Relaxed structures from a DFT study of Ni on Si's site at the 30° Shockley partial in Si (Fd-3m)

They can include metastable forms and reference structures, such as a clean host or a free molecule. Learned potentials proposed many of the starting structures, and made any amorphous part.

The defect in the perfect supercell (NiSi575), relaxed in r2SCAN:
576
Lattice="20.0042 -18.8602 0 20.0042 18.8602 0 0 0 15.3993" pbc="T T T"
Si 22.226 -15.719 -0.001
Si 22.229 -13.36 0.002
Si 24.453 -12.575 0.006
Si 17.786 -10.214 0
Si 24.455 -10.217 0.008
Si 20.01 -9.428 0.003
Si 26.681 -9.434 0.014
Si 13.338 -7.071 0
Si 20.015 -7.07 0.003
Si 26.707 -7.08 -0.001
Si 15.562 -6.286 0.001
Si 22.241 -6.285 0.003
Si 28.95 -6.304 0.006
Si 8.889 -3.93 -0.001
Si 15.562 -3.928 0.002
Si 22.235 -3.927 0.001
Si 11.113 -3.145 0.001
Si 17.785 -3.142 0.003
Si 11.114 -0.787 0.003
Si 17.784 -0.784 0.004
Si 6.664 -0.005 0.001
Si 13.337 -0.002 0.005
Si 20.006 0.002 0.002
Si 6.664 2.351 0.004
Si 13.336 2.355 0.008
Si 20.004 2.36 0.003
Si 8.886 3.131 0.007
Si 15.557 3.145 0.007
Si 22.227 3.145 -0.001
Si 8.885 5.485 0.013
Si 15.554 5.503 0.011
Si 22.224 5.503 0
Si 11.107 6.254 0.022
Si 17.776 6.289 0.005
Si 11.108 8.601 0.035
Si 17.77 8.647 0.003
Si 19.994 9.431 0
Si 13.335 9.351 0.067
Si 18.892 -15.717 1.92
Si 18.895 -13.359 1.923
Si 25.559 -13.364 1.932
Si 14.449 -12.572 1.919
Si 21.118 -12.573 1.926
Si 14.45 -10.214 1.922
Si 21.121 -10.215 1.928
Si 27.783 -10.225 1.942
Si 10.001 -9.429 1.921
Si 16.674 -9.428 1.925
Si 23.345 -9.429 1.931
Si 10.001 -7.071 1.923
Si 16.676 -7.071 1.926
Si 23.356 -7.072 1.925
Si 12.226 -6.286 1.925
Si 18.9 -6.284 1.927
Si 25.585 -6.289 1.925
Si 32.222 -6.323 1.947
Si 32.231 -3.965 1.873
Si 5.552 -3.93 1.921
Si 12.226 -3.929 1.926
Si 18.898 -3.926 1.928
Si 25.577 -3.932 1.917
Si 27.803 -3.153 1.907
Si 34.443 -3.153 1.9
Si 7.776 -3.146 1.924
Si 14.45 -3.144 1.928
Si 21.121 -3.142 1.926
Si 1.104 -0.79 1.917
Si 7.777 -0.789 1.926
Si 14.449 -0.786 1.93
Si 21.119 -0.784 1.926
Si 27.794 -0.795 1.91
Si 34.449 -0.794 1.905
Si 3.329 -0.004 1.921
Si 10.001 -0.006 1.929
Si 16.672 0.001 1.93
Si 23.342 0.001 1.922
Si 30.023 -0.031 1.883
Si 36.67 -0.003 1.912
Si 30.016 2.338 1.899
Si 3.331 2.354 1.925
Si 10 2.35 1.933
Si 16.669 2.359 1.933
Si 23.339 2.359 1.923
Si 36.674 2.356 1.916
Si 5.554 3.138 1.928
Si 12.224 3.13 1.938
Si 18.892 3.145 1.929
Si 25.562 3.143 1.918
Si 32.231 3.142 1.911
Si 12.225 5.484 1.946
Si 18.889 5.503 1.93
Si 25.56 5.502 1.921
Si 32.23 5.501 1.916
Si 7.777 6.278 1.937
Si 21.112 6.288 1.926
Si 27.783 6.288 1.917
Si 21.108 8.646 1.924
Si 27.782 8.646 1.92
Si 10 9.415 1.948
Si 16.658 9.427 1.931
Si 23.332 9.43 1.922
Si 16.605 11.785 1.891
Si 23.328 11.788 1.92
Si 18.847 12.57 1.905
Si 25.552 12.573 1.921
Si 18.874 14.927 1.907
Si 21.101 15.712 1.914
Si 30 -7.087 1.96
Si 14.451 6.255 1.955
Si 14.456 8.6 1.979
Si 20.003 -16.503 3.845
Si 22.226 -15.718 3.849
Si 15.561 -13.358 3.844
Si 17.784 -12.572 3.847
Si 11.114 -10.214 3.845
Si 17.786 -10.214 3.85
Si 13.338 -9.428 3.847
Si 13.34 -7.071 3.85
Si 8.886 -6.287 3.848
Si 8.889 -3.93 3.849
Si 22.236 -3.928 3.849
Si 28.9 -3.935 3.84
Si 35.556 -3.931 3.829
Si 31.124 -3.156 3.802
Si 4.438 -3.146 3.844
Si 24.461 -3.145 3.843
Si 4.442 -0.788 3.846
Si 24.457 -0.787 3.844
Si 31.122 -0.796 3.821
Si 37.783 -0.787 3.838
Si 26.681 -0.003 3.837
Si 33.341 -0.002 3.829
Si 26.676 2.355 3.84
Si 33.342 2.357 3.836
Si 22.226 3.145 3.849
Si 28.901 3.134 3.827
Si 35.564 3.144 3.84
Si 28.898 5.496 3.836
Si 24.447 6.287 3.846
Si 31.119 6.288 3.841
Si 24.444 8.645 3.847
Si 26.667 9.432 3.845
Si 19.976 11.788 3.835
Si 26.665 11.789 3.846
Si 15.546 12.571 3.845
Si 22.206 12.573 3.839
Si 22.217 14.93 3.84
Si 17.774 15.715 3.836
Si 20.001 18.859 3.842
Si 22.227 -13.36 3.852
Si 24.45 -12.575 3.856
Si 24.451 -10.218 3.858
Si 20.01 -9.428 3.853
Si 26.673 -9.434 3.864
Si 20.015 -7.071 3.851
Si 26.672 -7.076 3.863
Si 15.565 -6.285 3.852
Si 22.24 -6.285 3.852
Si 28.89 -6.292 3.873
Si 15.563 -3.928 3.853
Si 11.113 -3.146 3.851
Si 17.786 -3.14 3.854
Si 11.113 -0.789 3.854
Si 17.783 -0.782 3.856
Si 6.665 -0.003 3.85
Si 13.337 -0.005 3.857
Si 20.007 0.002 3.852
Si 6.667 2.354 3.853
Si 13.337 2.351 3.863
Si 20.003 2.36 3.854
Si 8.89 3.138 3.857
Si 15.562 3.132 3.867
Si 8.89 5.495 3.862
Si 15.562 5.485 3.877
Si 22.223 5.503 3.851
Si 11.113 6.278 3.867
Si 17.778 6.288 3.857
Si 11.111 8.635 3.874
Si 17.775 8.648 3.856
Si 13.333 9.419 3.882
Si 19.996 9.431 3.851
Si 13.333 11.774 3.875
Si 32.23 -3.927 5.737
Si 30.009 0.003 5.745
Si 18.894 -15.714 5.77
Si 18.895 -13.357 5.773
Si 25.563 -13.36 5.781
Si 14.45 -12.57 5.769
Si 21.118 -12.572 5.777
Si 14.451 -10.213 5.772
Si 21.12 -10.214 5.779
Si 27.786 -10.217 5.789
Si 10.001 -9.429 5.769
Si 16.675 -9.428 5.775
Si 23.343 -9.429 5.783
Si 10.001 -7.071 5.772
Si 16.68 -7.07 5.777
Si 23.344 -7.071 5.782
Si 30.007 -7.074 5.795
Si 12.225 -6.286 5.774
Si 18.907 -6.285 5.78
Si 25.565 -6.286 5.786
Si 32.225 -6.284 5.791
Si 5.552 -3.93 5.769
Si 12.226 -3.929 5.776
Si 18.9 -3.927 5.777
Si 25.567 -3.928 5.772
Si 7.776 -3.145 5.773
Si 14.45 -3.144 5.779
Si 21.124 -3.143 5.776
Si 27.789 -3.143 5.765
Si 34.451 -3.14 5.753
Si 1.11 -0.785 5.768
Si 7.778 -0.787 5.775
Si 14.45 -0.787 5.782
Si 21.121 -0.785 5.776
Si 27.788 -0.785 5.764
Si 34.452 -0.782 5.756
Si 3.333 0 5.772
Si 10.001 -0.002 5.779
Si 16.672 0.001 5.786
Si 23.344 -0.001 5.771
Si 36.675 0.003 5.762
Si 3.334 2.358 5.774
Si 10.002 2.355 5.782
Si 16.67 2.36 5.794
Si 23.34 2.357 5.772
Si 30.008 2.36 5.755
Si 36.676 2.36 5.766
Si 5.557 3.143 5.778
Si 12.225 3.141 5.786
Si 18.892 3.147 5.781
Si 25.564 3.142 5.767
Si 32.231 3.147 5.76
Si 12.224 5.498 5.792
Si 18.888 5.506 5.783
Si 25.561 5.501 5.769
Si 32.231 5.504 5.765
Si 7.781 6.286 5.785
Si 14.445 6.287 5.796
Si 21.111 6.29 5.777
Si 27.783 6.287 5.761
Si 14.444 8.644 5.808
Si 21.107 8.648 5.778
Si 27.782 8.645 5.766
Si 10.003 9.429 5.795
Si 16.664 9.433 5.783
Si 23.331 9.431 5.773
Si 16.665 11.79 5.77
Si 23.321 11.788 5.769
Si 18.885 12.576 5.771
Si 25.548 12.573 5.77
Si 18.889 14.933 5.762
Si 21.112 15.718 5.766
Si 20.007 -16.499 7.695
Si 22.23 -15.714 7.699
Si 15.563 -13.353 7.694
Si 22.231 -13.356 7.702
Si 17.786 -12.569 7.698
Si 24.454 -12.571 7.706
Si 11.114 -10.212 7.694
Si 17.788 -10.212 7.701
Si 24.457 -10.213 7.708
Si 13.338 -9.427 7.697
Si 20.012 -9.427 7.705
Si 26.679 -9.427 7.714
Si 13.339 -7.071 7.699
Si 20.02 -7.069 7.708
Si 26.683 -7.069 7.711
Si 8.886 -6.287 7.696
Si 15.564 -6.286 7.701
Si 22.247 -6.285 7.714
Si 28.902 -6.282 7.718
Si 8.889 -3.929 7.698
Si 15.564 -3.929 7.702
Si 22.236 -3.928 7.702
Si 28.9 -3.925 7.691
Si 35.564 -3.919 7.68
Si 4.444 -3.143 7.695
Si 11.113 -3.144 7.701
Si 17.788 -3.144 7.704
Si 24.459 -3.144 7.7
Si 31.117 -3.125 7.651
Si 4.445 -0.785 7.697
Si 11.114 -0.786 7.704
Si 17.786 -0.787 7.706
Si 24.455 -0.786 7.697
Si 31.118 -0.771 7.671
Si 37.788 -0.78 7.687
Si 0.002 0.004 7.692
Si 6.668 0 7.7
Si 13.337 0.001 7.706
Si 20.009 0.001 7.702
Si 26.677 -0.001 7.692
Si 33.342 0.01 7.679
Si 6.669 2.358 7.703
Si 13.336 2.359 7.711
Si 20.006 2.36 7.703
Si 26.674 2.358 7.692
Si 33.343 2.366 7.685
Si 8.892 3.144 7.707
Si 22.229 3.144 7.699
Si 35.566 3.15 7.69
Si 15.555 3.157 7.718
Si 28.893 3.154 7.678
Si 8.893 5.502 7.711
Si 15.549 5.522 7.73
Si 22.226 5.502 7.7
Si 28.894 5.509 7.686
Si 11.115 6.29 7.716
Si 17.775 6.295 7.71
Si 24.449 6.287 7.696
Si 31.118 6.291 7.69
Si 11.113 8.649 7.723
Si 24.446 8.645 7.697
Si 17.769 8.653 7.713
Si 13.332 9.445 7.732
Si 19.994 9.434 7.705
Si 26.67 9.429 7.694
Si 13.336 11.801 7.718
Si 19.988 11.791 7.702
Si 26.665 11.787 7.694
Si 15.554 12.584 7.695
Si 22.215 12.575 7.699
Si 22.225 14.932 7.692
Si 17.782 15.723 7.686
Si 18.898 -15.71 9.62
Si 18.899 -13.353 9.623
Si 25.567 -13.356 9.631
Si 14.451 -12.568 9.619
Si 21.123 -12.568 9.627
Si 14.451 -10.211 9.622
Si 21.126 -10.21 9.63
Si 27.795 -10.21 9.638
Si 10.002 -9.429 9.62
Si 16.675 -9.427 9.625
Si 23.352 -9.425 9.635
Si 10 -7.072 9.621
Si 16.677 -7.07 9.627
Si 23.371 -7.068 9.642
Si 30.022 -7.058 9.644
Si 12.225 -6.286 9.623
Si 18.901 -6.285 9.63
Si 32.233 -6.247 9.641
Si 5.554 -3.929 9.621
Si 12.226 -3.929 9.625
Si 18.9 -3.928 9.629
Si 25.574 -3.928 9.625
Si 32.227 -3.895 9.57
Si 7.777 -3.143 9.624
Si 14.45 -3.144 9.627
Si 21.123 -3.142 9.627
Si 27.796 -3.145 9.622
Si 34.455 -3.126 9.6
Si 1.113 -0.782 9.617
Si 7.779 -0.785 9.625
Si 14.45 -0.786 9.629
Si 21.12 -0.784 9.626
Si 27.79 -0.785 9.617
Si 34.456 -0.771 9.603
Si 3.336 0.003 9.621
Si 10.003 0.001 9.628
Si 16.672 0.001 9.63
Si 23.343 0.001 9.623
Si 30.001 0.029 9.588
Si 36.679 0.011 9.611
Si 3.337 2.361 9.624
Si 10.004 2.36 9.632
Si 16.67 2.36 9.634
Si 23.341 2.359 9.623
Si 30.004 2.379 9.601
Si 36.679 2.367 9.615
Si 5.56 3.147 9.628
Si 12.226 3.148 9.635
Si 18.893 3.146 9.629
Si 25.563 3.144 9.619
Si 32.23 3.153 9.61
Si 12.225 5.508 9.642
Si 18.89 5.505 9.631
Si 25.561 5.502 9.62
Si 32.231 5.509 9.615
Si 7.785 6.292 9.635
Si 21.113 6.289 9.626
Si 27.784 6.288 9.617
Si 21.109 8.647 9.627
Si 27.782 8.645 9.62
Si 10.011 9.442 9.649
Si 16.654 9.446 9.641
Si 23.333 9.431 9.623
Si 16.64 11.802 9.633
Si 23.33 11.789 9.623
Si 18.872 12.581 9.63
Si 25.555 12.573 9.621
Si 18.895 14.938 9.611
Si 21.117 15.72 9.616
Si 25.606 -6.284 9.654
Si 14.434 6.326 9.66
Si 14.419 8.703 9.686
Si 20.01 -16.495 11.545
Si 22.233 -15.71 11.549
Si 15.564 -13.351 11.544
Si 17.787 -12.568 11.548
Si 11.114 -10.213 11.545
Si 13.338 -9.428 11.547
Si 13.338 -7.071 11.549
Si 8.888 -6.287 11.547
Si 8.89 -3.93 11.548
Si 28.921 -3.928 11.543
Si 35.578 -3.902 11.523
Si 4.442 -3.143 11.546
Si 24.46 -3.143 11.55
Si 31.115 -3.071 11.47
Si 4.444 -0.785 11.547
Si 24.456 -0.785 11.547
Si 37.791 -0.773 11.536
Si 31.116 -0.731 11.507
Si 0.005 0.008 11.542
Si 26.678 0 11.543
Si 33.346 0.02 11.526
Si 26.675 2.358 11.543
Si 33.346 2.374 11.534
Si 22.228 3.145 11.549
Si 28.898 3.144 11.539
Si 35.569 3.153 11.54
Si 22.225 5.503 11.55
Si 28.896 5.502 11.543
Si 24.448 6.287 11.546
Si 31.119 6.289 11.542
Si 24.446 8.645 11.547
Si 26.67 9.43 11.545
Si 26.668 11.788 11.546
Si 22.214 12.574 11.547
Si 22.222 14.932 11.544
Si 17.794 15.732 11.532
Si 22.236 -13.352 11.552
Si 24.46 -12.566 11.556
Si 17.788 -10.211 11.55
Si 24.468 -10.207 11.56
Si 20.012 -9.426 11.553
Si 26.697 -9.42 11.568
Si 20.016 -7.07 11.554
Si 26.75 -7.063 11.586
Si 15.562 -6.286 11.551
Si 22.242 -6.284 11.557
Si 29.014 -6.285 11.626
Si 15.562 -3.928 11.552
Si 22.237 -3.927 11.552
Si 11.113 -3.144 11.55
Si 17.786 -3.142 11.552
Si 11.114 -0.787 11.552
Si 17.784 -0.784 11.554
Si 6.668 0.001 11.55
Si 13.337 -0.001 11.554
Si 20.007 0.002 11.551
Si 6.67 2.359 11.553
Si 13.336 2.357 11.557
Si 20.005 2.36 11.553
Si 8.893 3.147 11.556
Si 15.557 3.147 11.557
Si 8.896 5.506 11.56
Si 15.553 5.507 11.564
Si 11.118 6.297 11.566
Si 17.776 6.292 11.556
Si 11.118 8.658 11.579
Si 17.771 8.651 11.559
Si 19.995 9.433 11.552
Si 13.298 9.548 11.626
Si 19.987 11.79 11.55
Si 15.516 12.608 11.562
Si 13.23 11.961 11.67
Si 32.258 -3.987 13.27
Si 34.448 -3.124 13.43
Si 34.455 -0.768 13.449
Si 18.897 -15.711 13.47
Si 18.898 -13.354 13.473
Si 25.568 -13.356 13.481
Si 14.45 -12.57 13.47
Si 21.122 -12.569 13.476
Si 14.45 -10.213 13.472
Si 21.124 -10.212 13.478
Si 27.8 -10.21 13.494
Si 10.001 -9.429 13.47
Si 16.674 -9.428 13.475
Si 23.349 -9.427 13.481
Si 10.001 -7.072 13.472
Si 16.676 -7.07 13.476
Si 23.359 -7.07 13.479
Si 12.225 -6.286 13.474
Si 18.901 -6.285 13.477
Si 25.589 -6.286 13.483
Si 5.553 -3.93 13.471
Si 12.226 -3.929 13.475
Si 18.898 -3.927 13.477
Si 25.576 -3.928 13.473
Si 7.777 -3.145 13.473
Si 14.449 -3.143 13.477
Si 21.122 -3.142 13.476
Si 27.801 -3.148 13.465
Si 1.108 -0.785 13.468
Si 7.778 -0.787 13.475
Si 14.449 -0.786 13.479
Si 21.119 -0.784 13.476
Si 27.792 -0.789 13.465
Si 3.332 0 13.472
Si 10.002 -0.002 13.477
Si 16.671 0.001 13.478
Si 23.343 0.001 13.472
Si 30.014 -0.002 13.455
Si 36.679 0.009 13.46
Si 3.336 2.359 13.474
Si 10.002 2.355 13.48
Si 16.669 2.36 13.481
Si 23.34 2.358 13.473
Si 30.01 2.358 13.465
Si 36.678 2.365 13.465
Si 5.559 3.145 13.478
Si 12.225 3.14 13.483
Si 18.892 3.146 13.478
Si 25.563 3.144 13.469
Si 32.231 3.147 13.463
Si 12.223 5.498 13.488
Si 18.889 5.504 13.479
Si 25.561 5.502 13.471
Si 32.231 5.504 13.467
Si 7.789 6.289 13.487
Si 14.441 6.296 13.485
Si 21.112 6.289 13.475
Si 27.784 6.288 13.468
Si 21.109 8.646 13.475
Si 27.782 8.645 13.47
Si 14.428 8.657 13.497
Si 10.028 9.435 13.516
Si 16.653 9.436 13.481
Si 23.332 9.431 13.472
Si 16.633 11.794 13.471
Si 23.328 11.788 13.471
Si 18.865 12.575 13.472
Si 25.554 12.573 13.471
Si 18.882 14.932 13.463
Si 21.108 15.717 13.468
Si 30.226 -7.075 13.555
Ni 32.303 -6.192 13.596
Si 31.164 -3.235 15.296
Si 31.14 -0.842 15.349
Si 20.002 -16.506 15.395
Si 15.56 -13.359 15.394
Si 17.784 -12.572 15.397
Si 11.114 -10.214 15.395
Si 13.338 -9.428 15.397
Si 8.888 -6.287 15.397
Si 28.922 -3.948 15.38
Si 35.522 -3.948 15.362
Si 4.439 -3.146 15.395
Si 24.459 -3.144 15.396
Si 4.441 -0.789 15.397
Si 24.456 -0.786 15.396
Si 37.775 -0.795 15.386
Si 26.679 -0.002 15.39
Si 33.342 -0.006 15.378
Si 26.675 2.356 15.393
Si 33.34 2.355 15.386
Si 28.898 3.143 15.388
Si 35.563 3.143 15.39
Si 28.896 5.502 15.392
Si 24.448 6.288 15.396
Si 31.118 6.289 15.392
Si 24.446 8.645 15.397
Si 26.669 9.431 15.395
Si 13.18 11.665 15.381
Si 19.985 11.789 15.394
Si 26.668 11.788 15.396
Si 15.435 12.551 15.352
Si 22.212 12.573 15.395
Si 22.219 14.93 15.392
Si 17.751 15.703 15.381
Si 19.996 18.854 15.392
